Relaxed structures: β-Ga2O3/β-AlGaO3 on β-Al0.5In0.25Ga1.25O3(010)

Each layer is strained to the substrate's lattice, and an alloy is one ordered cell. In a superlattice, the layers' middles were held while the interfaces relaxed.

A superlattice of the two layers (Al14Ga42O84), relaxed in r2SCAN:
140
Lattice="5.814 0 0 -2.8527 11.9893 0 0 0 20.8273" pbc="T T T"
O 0.194 1.95 0.029
O 2.791 2.12 0.02
O 0.187 9.917 0.019
O 2.775 10.039 0.029
O 1.517 0.026 1.447
O 1.452 11.975 1.444
Al 1.413 1.914 1.465
O 1.611 3.886 1.456
O 4.161 4.059 1.456
Ga 0.001 4.885 1.452
Ga 2.939 7.067 1.452
O -1.245 7.937 1.506
O 1.365 8.109 1.497
Al 1.558 10.084 1.469
Ga 4.383 1.088 2.914
O 0.216 1.942 2.921
O 2.777 2.107 2.921
Al 2.978 4.085 2.922
O 0.083 6.004 2.91
O 2.867 5.97 2.921
Al -0.016 7.901 2.931
O 0.186 9.886 2.923
O 2.747 10.062 2.925
Ga -1.416 10.903 2.912
O 1.511 0.018 4.381
Al 1.407 1.91 4.381
O 1.611 3.886 4.381
O 4.172 4.051 4.381
Ga 0.006 4.902 4.381
Ga 2.955 7.087 4.381
O -1.211 7.938 4.381
O 1.35 8.103 4.381
Al 1.554 10.08 4.381
O 1.45 11.972 4.381
Ga 4.382 1.093 5.841
O 0.215 1.944 5.841
O 2.776 2.108 5.841
Al 2.98 4.085 5.841
O 0.085 6.012 5.841
O 2.876 5.977 5.841
Al -0.019 7.904 5.841
O 0.185 9.881 5.841
O 2.746 10.046 5.841
Ga -1.42 10.897 5.841
O 1.51 0.009 7.311
Al 1.41 1.906 7.291
O 1.613 3.891 7.299
O 4.174 4.067 7.296
Ga 0.01 4.908 7.309
Ga 2.957 7.082 7.308
O -1.211 7.937 7.3
O 1.351 8.102 7.3
Al 1.552 10.079 7.3
O 1.441 11.965 7.3
O 0.182 1.942 8.715
O 2.792 2.114 8.725
Ga 4.365 1.072 8.77
Al 2.985 4.089 8.753
O 0.091 6.021 8.775
O 2.878 5.98 8.777
Al -0.014 7.909 8.756
O 0.185 9.881 8.766
O 2.735 10.053 8.766
Ga -1.425 10.88 8.77
Ga 1.378 1.903 10.237
O 1.613 3.922 10.202
O 4.202 4.044 10.193
Ga 0.013 4.917 10.24
Ga 2.945 7.091 10.24
O -1.232 7.944 10.193
O 1.364 8.115 10.202
Al 1.554 10.079 10.234
O -1.351 11.953 10.259
O 1.451 11.974 10.257
Ga 4.362 1.061 11.744
O 0.152 1.967 11.743
O 2.788 2.082 11.743
Ga 3.014 4.096 11.731
O 2.891 6.044 11.749
Ga -0.046 7.9 11.729
O 0.188 9.91 11.696
O 2.763 10.028 11.689
Ga -1.42 10.884 11.745
O 0.076 5.956 11.753
Ga 1.378 1.901 13.25
O -1.261 7.973 13.248
O 1.36 8.081 13.249
Ga 1.587 10.081 13.241
O -1.36 11.94 13.25
O 4.31 0.03 13.262
O 1.603 3.911 13.251
O 4.222 4.033 13.252
Ga 0.023 4.908 13.258
Ga 2.944 7.081 13.259
Ga 4.367 1.08 14.767
O 0.165 1.961 14.767
O 2.786 2.082 14.767
Ga 3.008 4.092 14.767
O 0.075 5.954 14.767
O 2.886 6.035 14.767
Ga -0.047 7.898 14.767
O 0.175 9.908 14.767
O 2.796 10.028 14.767
Ga -1.406 10.909 14.767
O 4.313 0.04 16.282
Ga 1.379 1.903 16.282
O 1.601 3.913 16.282
O 4.222 4.034 16.282
Ga 0.021 4.915 16.282
Ga 2.94 7.075 16.282
O -1.261 7.956 16.282
O 1.36 8.076 16.282
Ga 1.582 10.086 16.282
O -1.351 11.949 16.282
Ga 4.37 1.086 17.79
O 0.165 1.978 17.801
O 2.786 2.086 17.8
Ga 3.013 4.087 17.808
O 0.066 5.945 17.799
O 2.883 6.025 17.787
Ga -0.048 7.896 17.799
O 0.177 9.906 17.798
O 2.796 10.027 17.797
Ga -1.404 10.903 17.79
O 4.317 0.049 19.299
Ga 1.381 1.905 19.32
Ga 0.006 4.889 19.304
Ga 2.935 7.056 19.305
O -1.275 7.962 19.305
O 1.361 8.077 19.306
Ga 1.588 10.091 19.318
O -1.35 11.951 19.296
O 1.614 3.915 19.352
O 4.189 4.033 19.36
Ga 4.372 1.097 20.809
Al 2.98 4.084 20.815
O 0.075 5.958 20.79
O 2.877 5.979 20.792
Ga -0.049 7.897 20.811
Ga -1.413 10.912 20.809
